Relaxed structures: I41/amd GdVO4(100) on P63mc CdSe(10-10)

2 cells of GdVO4(100) on 3 of CdSe(10-10), with [010] along [0001]; the film is strained by +2.8% and −1.5% in the plane and −0.4% along its normal. The learned potential PET-MAD placed the film on the substrate, for up to three pairs of terminations. DFT then relaxed up to 6 Å on each side of the interface, with the rest of the substrate held and the rest of the film rigid, and the same atoms of each slab alone.

The interface (36 Cd, 24 Gd, 96 O, 36 Se and 24 V atoms), relaxed in r2SCAN+rVV10:
216
Lattice="0 7.0487 0 -12.9854 0 0 0 0 56" pbc="T T F"
Se -10.822 4.154 6.864
Se -6.494 4.154 6.864
Se -2.165 4.154 6.864
Cd -10.818 6.536 7.701
Cd -6.49 6.536 7.701
Cd -2.161 6.536 7.701
Cd -8.657 3.524 8.212
Cd -4.328 3.524 8.212
Cd 0 3.524 8.212
Se -8.656 0.805 8.332
Se -4.327 0.805 8.332
Se 0.001 0.805 8.332
Se -8.658 4.354 10.766
Se -4.329 4.354 10.766
Se -0.001 4.354 10.766
Cd -8.656 7.003 10.851
Cd -4.328 7.003 10.851
Cd 0.001 7.003 10.851
Se -10.821 0.87 12.044
Se -6.493 0.87 12.044
Se -2.164 0.87 12.044
Cd -10.821 3.523 12.044
Cd -6.493 3.523 12.044
Cd -2.164 3.523 12.044
Se -10.821 4.394 14.543
Se -6.493 4.394 14.543
Se -2.164 4.394 14.543
Cd -10.821 7.047 14.543
Cd -6.493 7.047 14.543
Cd -2.164 7.047 14.543
Se -8.657 0.87 15.792
Se -4.329 0.87 15.792
Se 0 0.87 15.792
Cd -8.657 3.523 15.792
Cd -4.329 3.523 15.792
Cd 0 3.523 15.792
Se -8.657 4.394 18.291
Se -4.329 4.394 18.291
Se 0 4.394 18.291
Cd -8.657 7.047 18.291
Cd -4.329 7.047 18.291
Cd 0 7.047 18.291
Se -10.821 0.87 19.541
Se -6.493 0.87 19.541
Se -2.164 0.87 19.541
Cd -10.821 3.523 19.541
Cd -6.493 3.523 19.541
Cd -2.164 3.523 19.541
Se -10.821 4.394 22.04
Se -6.493 4.394 22.04
Se -2.164 4.394 22.04
Cd -10.821 7.047 22.04
Cd -6.493 7.047 22.04
Cd -2.164 7.047 22.04
Cd -8.655 3.294 23.089
Se -12.971 0.9 23.165
Se -4.342 0.878 23.201
Cd -4.33 3.53 23.289
Cd -0.002 3.55 23.303
Se -8.655 0.724 23.496
Cd -0.023 6.858 25.521
Se -8.657 4.396 25.636
Cd -4.337 6.882 25.594
Se -12.98 4.21 25.895
Se -4.402 4.215 25.871
Cd -10.687 3.018 26.356
Cd -6.661 2.979 26.388
Cd -2.218 2.99 26.726
Se -2.149 0.429 26.766
Cd -8.678 6.876 26.828
Se -11.138 0.651 27.199
Se -6.207 0.635 27.29
O -9.015 1.833 28.931
O -1.99 5.249 28.915
O -8.491 5.659 28.887
O -2.632 2.282 28.988
O -10.766 4.168 29.826
O -0.422 0.655 29.995
O -6.82 3.263 29.971
O -4.228 6.776 29.994
V -9.622 5.443 30.121
V -3.118 5.437 30.121
Gd -11.194 1.914 30.16
Gd -4.74 1.942 30.199
V -7.982 1.986 30.217
V -1.498 2.001 30.193
O -0.29 3.232 30.242
O -4.326 4.197 30.167
Gd -12.919 5.483 30.2
Gd -6.378 5.513 30.2
O -10.751 6.721 30.325
O -6.89 0.674 30.441
O -8.534 5.281 31.447
O -2.603 1.879 31.508
O -9.163 2.118 31.482
O -2.024 5.504 31.466
O -11.769 1.88 32.396
O -5.245 1.965 32.414
O -12.386 5.41 32.4
O -5.899 5.455 32.404
O -7.488 0.622 33.693
O -0.991 0.606 33.738
V -12.867 1.904 33.712
Gd -9.627 1.91 33.709
V -6.37 1.92 33.712
Gd -3.126 1.919 33.722
O -7.478 3.216 33.739
O -0.994 3.205 33.714
O -10.168 4.136 33.736
O -3.661 4.151 33.712
V -11.274 5.433 33.71
Gd -8.031 5.439 33.698
V -4.781 5.442 33.711
Gd -1.536 5.431 33.703
O -10.15 6.726 33.697
O -3.677 6.742 33.724
O -11.765 1.912 35.019
O -5.272 1.912 35.019
O -12.369 5.433 35.018
O -5.876 5.433 35.018
O -9.129 1.914 35.968
O -2.636 1.914 35.968
O -8.511 5.431 35.967
O -2.019 5.431 35.967
O -6.897 0.61 37.272
O -0.405 0.61 37.272
Gd -11.261 1.909 37.275
V -8.016 1.912 37.274
Gd -4.769 1.909 37.275
V -1.523 1.912 37.274
O -6.892 3.211 37.278
O -0.399 3.211 37.278
O -10.745 4.135 37.277
O -4.253 4.135 37.277
Gd -12.871 5.435 37.276
V -9.624 5.434 37.273
Gd -6.379 5.435 37.276
V -3.132 5.434 37.273
O -10.747 6.733 37.272
O -4.255 6.733 37.272
O -9.122 1.909 38.584
O -2.63 1.909 38.584
O -8.518 5.436 38.584
O -2.026 5.436 38.584
O -11.758 1.907 39.532
O -5.265 1.907 39.532
O -12.376 5.438 39.533
O -5.883 5.438 39.533
O -7.499 0.61 40.843
O -1.006 0.61 40.843
V -12.871 1.909 40.839
Gd -9.625 1.911 40.842
V -6.378 1.909 40.839
Gd -3.132 1.911 40.842
O -7.501 3.209 40.837
O -1.008 3.209 40.837
O -10.143 4.134 40.838
O -3.651 4.134 40.838
V -11.262 5.437 40.84
Gd -8.015 5.434 40.84
V -4.769 5.437 40.84
Gd -1.522 5.434 40.84
O -10.138 6.735 40.843
O -3.646 6.735 40.843
O -12.369 5.433 42.149
O -5.876 5.433 42.149
O -11.765 1.912 42.15
O -5.272 1.912 42.15
O -9.129 1.914 43.099
O -2.636 1.914 43.099
O -8.511 5.431 43.098
O -2.019 5.431 43.098
O -6.902 0.61 44.371
O -0.41 0.61 44.371
Gd -11.27 1.909 44.398
V -8.012 1.911 44.388
Gd -4.777 1.909 44.398
V -1.519 1.911 44.388
O -6.902 3.211 44.38
O -0.409 3.211 44.38
O -10.735 4.133 44.378
O -4.242 4.133 44.378
Gd -12.861 5.435 44.4
V -9.627 5.434 44.387
Gd -6.368 5.435 44.4
V -3.135 5.434 44.387
O -10.739 6.733 44.373
O -4.247 6.733 44.373
O -9.137 1.905 45.689
O -2.644 1.905 45.689
O -8.502 5.436 45.689
O -2.009 5.436 45.689
O -11.778 1.905 46.599
O -5.286 1.905 46.599
O -12.351 5.435 46.6
O -5.858 5.435 46.6
Gd -9.698 1.908 47.835
Gd -3.205 1.908 47.835
Gd -7.941 5.432 47.834
Gd -1.448 5.432 47.834
O -7.549 0.611 48.028
O -1.056 0.611 48.028
V -12.882 1.908 47.96
V -6.389 1.908 47.96
O -7.552 3.204 48.023
O -1.06 3.204 48.023
O -10.085 4.137 48.023
O -3.593 4.137 48.023
V -11.248 5.433 47.962
V -4.755 5.433 47.962
O -10.086 6.73 48.031
O -3.594 6.73 48.031
O -11.734 1.91 49.148
O -5.242 1.91 49.148
O -12.396 5.431 49.148
O -5.903 5.431 49.148

The strained slab of I41/amd GdVO4(100) alone (24 Gd, 96 O and 24 V atoms), relaxed in r2SCAN+rVV10:
144
Lattice="0 7.0487 0 -12.9854 0 0 0 0 33.6" pbc="T T F"
O -9.159 1.897 6.647
O -2.667 1.897 6.647
O -8.491 5.421 6.647
O -1.998 5.421 6.647
O -6.858 0.605 7.787
O -0.365 0.605 7.787
V -8.022 1.897 7.845
V -1.53 1.897 7.845
O -6.857 3.189 7.787
O -0.365 3.189 7.787
O -10.793 4.129 7.787
O -4.301 4.129 7.787
V -9.629 5.421 7.844
V -3.136 5.421 7.844
O -10.793 6.713 7.786
O -4.301 6.713 7.786
Gd -11.217 1.897 7.968
Gd -4.724 1.897 7.968
Gd -12.927 5.421 7.967
Gd -6.434 5.421 7.967
O -9.105 1.897 9.211
O -2.612 1.897 9.211
O -8.546 5.421 9.211
O -2.054 5.422 9.211
O -11.752 1.897 10.153
O -5.259 1.896 10.153
O -12.393 5.422 10.153
O -5.9 5.422 10.153
Gd -9.614 1.897 11.443
Gd -3.121 1.897 11.443
Gd -8.038 5.422 11.442
Gd -1.546 5.422 11.442
O -7.487 0.599 11.469
O -0.994 0.599 11.469
V -12.869 1.897 11.459
V -6.377 1.897 11.459
O -7.487 3.195 11.466
O -0.994 3.195 11.466
O -10.165 4.124 11.466
O -3.673 4.124 11.466
V -11.276 5.422 11.459
V -4.783 5.422 11.459
O -10.165 6.72 11.468
O -3.672 6.72 11.468
O -11.771 1.899 12.761
O -5.278 1.899 12.761
O -12.375 5.421 12.761
O -5.882 5.421 12.761
O -9.135 1.901 13.71
O -2.643 1.901 13.71
O -8.517 5.418 13.709
O -2.025 5.418 13.709
O -6.903 0.597 15.015
O -0.411 0.597 15.015
Gd -11.267 1.897 15.018
V -8.022 1.9 15.017
Gd -4.775 1.897 15.018
V -1.529 1.9 15.017
O -6.898 3.198 15.02
O -0.405 3.198 15.02
O -10.751 4.122 15.02
O -4.259 4.122 15.02
Gd -12.877 5.422 15.019
V -9.63 5.421 15.016
Gd -6.385 5.422 15.019
V -3.138 5.421 15.016
O -10.753 6.72 15.014
O -4.261 6.72 15.014
O -9.129 1.896 16.326
O -2.636 1.896 16.326
O -8.524 5.423 16.327
O -2.032 5.423 16.327
O -11.764 1.894 17.275
O -5.271 1.894 17.275
O -12.382 5.426 17.276
O -5.889 5.426 17.276
O -7.505 0.597 18.586
O -1.012 0.597 18.586
V -12.877 1.897 18.582
Gd -9.631 1.898 18.584
V -6.384 1.897 18.582
Gd -3.139 1.898 18.584
O -7.507 3.196 18.58
O -1.014 3.196 18.58
O -10.15 4.122 18.581
O -3.657 4.122 18.581
V -11.268 5.424 18.583
Gd -8.021 5.421 18.583
V -4.776 5.424 18.583
Gd -1.528 5.421 18.583
O -10.144 6.722 18.586
O -3.652 6.722 18.586
O -11.771 1.899 19.893
O -5.278 1.899 19.893
O -12.375 5.421 19.892
O -5.882 5.421 19.892
O -9.135 1.901 20.842
O -2.643 1.901 20.842
O -8.517 5.418 20.841
O -2.025 5.418 20.841
O -6.908 0.597 22.114
O -0.416 0.597 22.114
Gd -11.276 1.896 22.141
V -8.018 1.898 22.131
Gd -4.783 1.896 22.141
V -1.525 1.898 22.131
O -6.908 3.199 22.123
O -0.415 3.199 22.123
O -10.741 4.12 22.12
O -4.248 4.12 22.12
Gd -12.867 5.422 22.142
V -9.633 5.421 22.13
Gd -6.374 5.422 22.142
V -3.141 5.421 22.13
O -10.745 6.72 22.115
O -4.253 6.72 22.115
O -9.143 1.893 23.432
O -2.65 1.893 23.432
O -8.508 5.423 23.432
O -2.015 5.423 23.432
O -11.784 1.892 24.341
O -5.292 1.892 24.341
O -12.357 5.423 24.343
O -5.864 5.423 24.343
Gd -9.704 1.895 25.578
Gd -3.211 1.895 25.578
Gd -7.947 5.419 25.576
Gd -1.454 5.419 25.576
V -12.888 1.895 25.703
V -6.395 1.895 25.703
V -11.254 5.42 25.705
V -4.761 5.42 25.705
O -7.555 0.598 25.771
O -1.062 0.598 25.771
O -7.558 3.191 25.766
O -1.066 3.191 25.766
O -10.092 4.124 25.766
O -3.599 4.124 25.766
O -10.092 6.717 25.773
O -3.6 6.717 25.773
O -11.74 1.898 26.891
O -5.248 1.898 26.891
O -12.402 5.419 26.891
O -5.909 5.419 26.891
